Relaxed structures: P4/ncc Sr3SiO5(101) on R-3m Bi2Se3(0001)

1 cell of Sr3SiO5(101) on 6 of Bi2Se3(0001), with [010] along [10-10]; the film is strained by +4.1% and −2.8% in the plane and +0.1% along its normal. The learned potential PET-MAD placed the film on the substrate, for up to three pairs of terminations. DFT then relaxed up to 6 Å on each side of the interface, with the rest of the substrate held and the rest of the film rigid, and the same atoms of each slab alone.

The strained slab of P4/ncc Sr3SiO5(101) alone (70 O, 14 Si and 42 Sr atoms), relaxed in r2SCAN+rVV10:
126
Lattice="0 7.1838 0 -12.4427 0 0 0 0 33.6" pbc="T T F"
O -10.844 1.621 7.107
O -2.694 3.012 7.324
O -8.279 6.598 7.255
Sr -11.501 6.711 7.615
Sr -5.293 2.879 7.836
O -7.462 4.038 7.796
O -1.313 0.622 7.925
O -3.969 0.676 7.93
Sr -8.823 1.828 8.004
Si -2.608 1.595 8.148
Sr -12.28 3.016 8.12
O -10.108 4.639 8.096
Si -8.587 5.229 8.082
Sr -2.57 5.497 8.232
Sr -6.065 6.63 8.518
O -0.547 5.119 9.288
O -4.705 4.624 9.384
O -6.387 1.561 9.552
O -8.244 5.689 9.634
O -2.494 2.07 9.719
O -10.839 0.225 9.924
Sr -0.944 0.221 10.625
O -9.235 2.313 10.605
Sr -7.237 3.752 10.655
Sr -10.592 5.011 10.731
O -11.873 2.507 10.788
O -3.119 6.197 10.811
Si -10.608 1.483 10.932
Si -4.396 5.187 10.906
Sr -4.341 1.435 11.136
Sr -1.501 3.725 11.3
Sr -7.863 0.115 11.377
O -5.727 6.005 11.355
O -4.04 4.005 11.97
O -10.432 0.849 12.444
O -8.627 5.101 12.396
O -0.262 5.806 12.425
O -1.989 1.532 12.586
O -6.668 2.622 12.764
O -4.83 0.81 13.51
Sr -9.13 2.884 13.523
Sr -2.891 6.483 13.525
Sr -6.313 5.116 13.809
O -7.435 0.396 13.928
Si -6.248 1.512 13.893
O -11.283 3.997 13.853
Si -0.03 5.107 13.886
Sr -12.41 1.56 13.976
Sr -9.597 6.476 14.247
Sr -3.396 2.886 14.252
O -1.445 4.383 14.255
O -12.051 6.214 15.016
O -4.285 5.135 15.192
O -5.999 2.222 15.347
O -8.302 4.434 15.339
O -10.018 1.521 15.495
O -2.255 0.446 15.672
Sr -4.707 0.18 16.439
O -0.413 2.269 16.435
Sr -10.908 3.771 16.435
Sr -1.896 5.101 16.713
Si -1.831 1.551 16.803
O -3.017 2.667 16.834
Si -8.055 5.143 16.794
O -6.868 6.258 16.76
Sr -7.989 1.541 16.879
Sr -11.412 0.173 17.161
Sr -5.173 3.772 17.163
O -9.473 5.845 17.177
O -7.635 4.033 17.924
O -12.313 5.124 18.101
O -3.877 5.806 18.244
O -1.604 0.849 18.262
O -5.603 1.532 18.404
O -10.282 2.622 18.582
O -8.444 0.81 19.328
Sr -0.302 2.884 19.341
Sr -6.505 6.483 19.343
Sr -9.928 5.116 19.627
O -11.049 0.396 19.747
Si -9.863 1.512 19.711
O -2.455 3.997 19.672
Si -3.644 5.107 19.704
Sr -3.582 1.56 19.794
Sr -7.011 2.886 20.07
O -5.06 4.383 20.073
Sr -0.769 6.476 20.065
O -3.223 6.214 20.834
O -7.899 5.135 21.011
O -9.614 2.222 21.165
O -11.917 4.434 21.157
O -1.19 1.521 21.313
O -5.87 0.446 21.49
O -4.145 2.385 22.213
Sr -2.012 3.703 22.243
Sr -8.391 0.126 22.291
Sr -5.523 5.039 22.457
Si -5.489 1.567 22.623
Si -11.717 5.057 22.675
O -6.753 2.59 22.761
O -10.463 6.096 22.81
Sr -11.726 1.42 22.891
Sr -2.616 0.152 22.965
Sr -8.926 3.806 22.973
O -0.654 5.86 23.036
O -11.45 3.796 23.671
O -7.386 5.65 23.866
O -1.663 2.106 24.011
O -3.506 5.124 24.031
O -5.189 0.953 24.128
O -9.32 1.507 24.312
Sr -3.841 3.005 25.059
Sr -7.295 1.867 25.333
Si -7.27 5.17 25.438
O -12.22 1.074 25.543
Sr -10.074 6.609 25.472
Si -1.312 1.629 25.558
Sr -1.086 5.367 25.63
O -8.562 4.196 25.661
O -5.909 4.25 25.65
Sr -4.585 6.444 25.743
O -2.418 0.41 25.815
Sr -10.787 3.115 25.995
O -7.175 6.589 26.259
O -1.664 2.982 26.393
O -11.491 5.197 26.486

The interface (36 Bi, 70 O, 54 Se, 14 Si and 42 Sr atoms), relaxed in r2SCAN+rVV10:
216
Lattice="0 7.1838 0 -12.4427 0 0 0 0 61.44" pbc="T T F"
Se -12.434 0.007 6.63
Se -8.287 0.007 6.63
Se -4.139 0.007 6.63
Se -10.361 3.599 6.63
Se -6.213 3.599 6.63
Se -2.066 3.599 6.63
Bi -10.363 1.204 8.168
Bi -6.215 1.204 8.168
Bi -2.067 1.204 8.168
Bi -12.436 4.795 8.168
Bi -8.289 4.795 8.168
Bi -4.141 4.795 8.168
Se -12.438 2.398 10.105
Se -8.29 2.398 10.105
Se -4.143 2.398 10.105
Se -10.364 5.99 10.105
Se -6.216 5.99 10.105
Se -2.069 5.99 10.105
Bi -8.295 0 12.024
Bi -4.148 0 12.024
Bi 0 0 12.024
Bi -10.369 3.592 12.024
Bi -6.221 3.592 12.024
Bi -2.074 3.592 12.024
Se -10.369 1.197 13.583
Se -6.221 1.197 13.583
Se -2.074 1.197 13.583
Se -8.295 4.789 13.583
Se -4.148 4.789 13.583
Se 0 4.789 13.583
Se -8.295 2.395 16.329
Se -4.148 2.395 16.329
Se 0 2.395 16.329
Se -10.369 5.986 16.329
Se -6.221 5.986 16.329
Se -2.074 5.986 16.329
Bi -8.295 0 17.888
Bi -4.148 0 17.888
Bi 0 0 17.888
Bi -10.369 3.592 17.888
Bi -6.221 3.592 17.888
Bi -2.074 3.592 17.888
Se -10.369 1.197 19.824
Se -6.221 1.197 19.824
Se -2.074 1.197 19.824
Se -8.295 4.789 19.824
Se -4.148 4.789 19.824
Se 0 4.789 19.824
Bi -8.295 2.395 21.759
Bi -4.148 2.395 21.759
Bi 0 2.395 21.759
Bi -10.369 5.986 21.759
Bi -6.221 5.986 21.759
Bi -2.074 5.986 21.759
Se -8.295 0 23.318
Se -4.148 0 23.318
Se 0 0 23.318
Se -10.369 3.592 23.318
Se -6.221 3.592 23.318
Se -2.074 3.592 23.318
Se -10.369 1.197 26.064
Se -6.221 1.197 26.064
Se -2.074 1.197 26.064
Se -8.295 4.789 26.064
Se -4.148 4.789 26.064
Se 0 4.789 26.064
Bi -8.295 2.395 27.623
Bi -4.148 2.395 27.623
Bi 0 2.395 27.623
Bi -10.369 5.986 27.623
Bi -6.221 5.986 27.623
Bi -2.074 5.986 27.623
Se -12.432 0.085 29.523
Se -10.39 3.651 29.478
Se -8.225 7.079 29.533
Se -6.277 3.523 29.626
Se -2.106 3.566 29.589
Se -4.144 7.175 29.581
Bi -10.299 1.179 31.273
Bi -12.431 4.839 31.289
Bi -4.092 4.672 31.377
Bi -6.131 1.125 31.472
Bi -8.304 4.76 31.53
Bi -1.823 1.083 32.7
Se -11.944 2.671 32.862
Se -10.44 6.126 32.95
Se -8.259 2.309 33.089
Se -4.321 2.461 33.102
Se -6.305 5.861 33.081
Se -2.123 5.438 33.245
O -1.295 1.222 34.665
O -4.874 0.02 35.456
O -11.107 3.485 35.579
Sr -1.392 3.52 35.744
Sr -7.688 0.052 35.776
Sr -11.296 0.988 36.031
O -9.739 5.806 36.1
O -3.699 2.492 36.153
O -0.017 5.78 36.275
Si -4.885 1.376 36.352
O -6.345 2.148 36.388
Sr -8.505 3.444 36.418
Sr -4.836 4.744 36.359
Si -11.089 4.893 36.377
Sr -2.205 7.137 36.467
O -9.148 1.37 37.271
O -0.791 1.917 37.52
O -2.71 4.985 37.54
O -6.955 5.958 37.81
O -4.563 0.793 37.853
O -10.901 4.434 37.94
Sr -9.511 6.313 38.73
Sr -3.284 2.7 38.755
O -5.329 4.092 38.822
O -11.661 0.302 38.984
Si -0.497 1.311 39.01
Sr -6.678 1.528 39.039
O -7.967 3.871 39.03
Si -6.717 4.916 39.063
Sr -0.458 5.105 39.141
O -1.844 0.485 39.424
Sr -10.122 2.746 39.454
Sr -3.919 6.357 39.493
O -0.181 2.485 40.105
O -8.802 0.708 40.512
O -4.718 1.401 40.542
O -6.529 5.665 40.531
O -10.528 4.983 40.673
O -2.764 3.893 40.851
Sr -11.43 0.031 41.612
Sr -5.227 3.631 41.61
O -0.926 5.705 41.597
Sr -2.41 1.399 41.896
O -7.38 2.518 41.94
Si -8.569 1.407 41.972
Si -2.345 5.002 41.98
O -3.531 6.118 42.015
Sr -8.507 4.955 42.063
Sr -5.694 0.038 42.334
O -9.985 2.132 42.342
Sr -11.936 3.628 42.339
O -8.148 0.301 43.103
O -0.382 1.379 43.279
O -4.399 2.08 43.426
O -2.096 4.292 43.434
O -6.115 4.994 43.582
O -10.795 6.068 43.759
Sr -7.004 2.744 44.522
O -8.952 4.245 44.522
Sr -0.804 6.334 44.526
O -2.965 0.256 44.847
Sr -10.435 1.414 44.8
Si -4.151 1.372 44.882
O -11.556 3.848 44.921
Si -10.371 4.964 44.89
Sr -4.086 4.974 44.966
Sr -7.508 6.341 45.248
O -5.57 0.669 45.264
Sr -1.27 2.742 45.25
O -3.732 2.481 46.011
O -8.41 1.39 46.188
O -12.416 0.708 46.331
O -10.144 5.665 46.349
O -1.7 4.983 46.491
O -6.379 3.893 46.669
Sr -2.602 0.031 47.43
Sr -8.842 3.631 47.428
O -4.541 5.705 47.415
Sr -6.024 1.399 47.714
Si -12.184 1.407 47.791
O -10.994 2.518 47.758
Si -5.96 5.002 47.798
O -7.146 6.118 47.834
Sr -12.121 4.955 47.881
Sr -9.309 0.038 48.152
O -1.157 2.132 48.16
Sr -3.108 3.628 48.157
O -11.762 0.301 48.921
O -3.996 1.379 49.097
O -8.014 2.08 49.244
O -5.71 4.292 49.252
O -9.729 4.994 49.4
O -1.967 6.068 49.577
Sr -10.614 2.818 50.348
O -0.205 4.156 50.284
Sr -4.399 6.339 50.271
O -6.554 0.271 50.663
Si -7.793 1.319 50.685
Si -1.542 4.98 50.725
Sr -1.587 1.423 50.786
Sr -7.806 5.108 50.783
O -2.792 3.935 50.894
O -9.175 0.514 50.973
Sr -4.953 2.741 51.027
Sr -11.202 6.306 51.096
O -3.757 0.796 51.924
O -7.501 2.323 51.961
O -9.968 4.403 52.124
O -1.173 5.763 52.105
O -11.717 1.469 52.235
O -5.483 4.962 52.359
Sr -5.996 7.088 53.166
Sr -9.666 1.207 53.347
Si -3.449 1.264 53.484
O -2.003 2.002 53.481
Sr -12.392 3.594 53.47
O -8.108 5.819 53.481
Sr -3.193 4.605 53.65
Si -9.549 4.995 53.604
O -4.711 2.308 53.79
Sr -6.785 3.654 53.871
O -10.717 6.099 53.932
Sr -0.713 6.934 54.295
O -3.569 7.07 54.329
O -9.326 3.618 54.47
O -1.251 4.818 54.845

The strained slab of P4/ncc Sr3SiO5(101) alone (70 O, 14 Si and 42 Sr atoms), relaxed in r2SCAN+rVV10:
126
Lattice="0 7.1838 0 -12.4427 0 0 0 0 33.6" pbc="T T F"
O -0.79 1.263 6.942
O -5.086 7.15 7.201
O -10.758 3.455 7.257
Sr -1.374 3.366 7.466
Sr -7.678 0.051 7.746
O -3.71 2.394 7.797
O -9.785 5.942 7.771
Sr -11.211 1.011 7.92
Si -4.962 1.367 8.049
O -6.357 2.261 7.97
O -0.045 5.496 8.025
Si -10.998 4.84 8.067
Sr -2.178 7.125 8.08
Sr -4.883 4.709 8.254
Sr -8.463 3.498 8.45
O -8.919 1.363 9.279
O -2.825 5.026 9.322
O -4.744 0.835 9.587
O -10.711 4.417 9.644
O -7.038 5.795 9.597
O -0.803 2.558 9.746
O -11.72 0.378 10.449
Sr -3.315 2.683 10.53
Sr -9.552 6.343 10.564
O -5.362 4.043 10.657
Sr -0.509 5.054 10.684
Si -0.507 1.388 10.842
Sr -6.721 1.544 10.936
Si -6.74 4.868 10.927
O -1.873 0.505 11.005
O -7.976 3.825 11.002
Sr -10.154 2.757 11.321
Sr -3.914 6.398 11.262
O -0.074 2.12 12.236
O -8.789 0.707 12.328
O -4.69 1.385 12.345
O -6.516 5.665 12.347
O -10.515 4.982 12.488
O -2.752 3.892 12.666
Sr -11.417 0.03 13.427
Sr -5.214 3.63 13.426
O -0.913 5.704 13.412
Sr -2.397 1.398 13.711
Si -8.556 1.406 13.788
O -7.367 2.517 13.756
Si -2.332 5.002 13.795
O -3.519 6.117 13.831
Sr -8.494 4.954 13.879
Sr -5.681 0.037 14.149
O -9.972 2.131 14.157
Sr -11.923 3.627 14.154
O -8.135 0.3 14.918
O -0.369 1.379 15.095
O -4.386 2.08 15.242
O -2.083 4.292 15.25
O -6.102 4.993 15.398
O -10.782 6.067 15.574
Sr -6.992 2.743 16.337
O -8.939 4.244 16.338
Sr -0.791 6.333 16.341
Sr -10.422 1.413 16.616
O -2.952 0.255 16.662
Si -4.138 1.371 16.697
O -11.543 3.847 16.736
Si -10.358 4.963 16.706
Sr -4.073 4.973 16.782
O -5.557 0.668 17.079
Sr -1.257 2.741 17.066
Sr -7.495 6.341 17.064
O -3.719 2.48 17.826
O -8.397 1.389 18.003
O -12.403 0.707 18.146
O -10.131 5.665 18.165
O -1.687 4.982 18.306
O -6.366 3.892 18.485
Sr -2.589 0.03 19.245
Sr -8.829 3.63 19.244
O -4.528 5.704 19.23
Sr -6.011 1.398 19.529
Si -12.171 1.406 19.606
O -10.982 2.517 19.574
Si -5.947 5.002 19.613
O -7.133 6.117 19.649
Sr -12.109 4.954 19.697
Sr -9.296 0.037 19.967
O -1.144 2.131 19.975
Sr -3.095 3.627 19.972
O -11.749 0.3 20.736
O -3.983 1.379 20.913
O -8.001 2.08 21.06
O -5.698 4.292 21.068
O -9.716 4.993 21.216
O -1.954 6.067 21.392
O -0.192 4.155 22.099
Sr -4.386 6.338 22.086
Sr -10.601 2.817 22.163
O -6.541 0.27 22.478
Si -7.78 1.319 22.5
Si -1.529 4.979 22.54
Sr -1.574 1.423 22.602
Sr -7.793 5.107 22.599
O -2.78 3.934 22.709
O -9.162 0.513 22.788
Sr -4.94 2.741 22.843
Sr -11.189 6.305 22.911
O -3.744 0.795 23.74
O -7.488 2.322 23.776
O -9.955 4.402 23.939
O -1.16 5.762 23.921
O -11.705 1.468 24.051
O -5.47 4.961 24.174
Sr -5.983 7.087 24.981
Sr -9.653 1.206 25.163
Si -3.436 1.263 25.3
O -1.99 2.001 25.296
Sr -12.379 3.593 25.285
O -8.095 5.818 25.297
Si -9.536 4.994 25.419
Sr -3.18 4.604 25.465
O -4.698 2.307 25.605
Sr -6.772 3.654 25.686
O -10.704 6.098 25.747
Sr -0.7 6.933 26.11
O -3.556 7.069 26.144
O -9.313 3.617 26.285
O -1.238 4.817 26.66
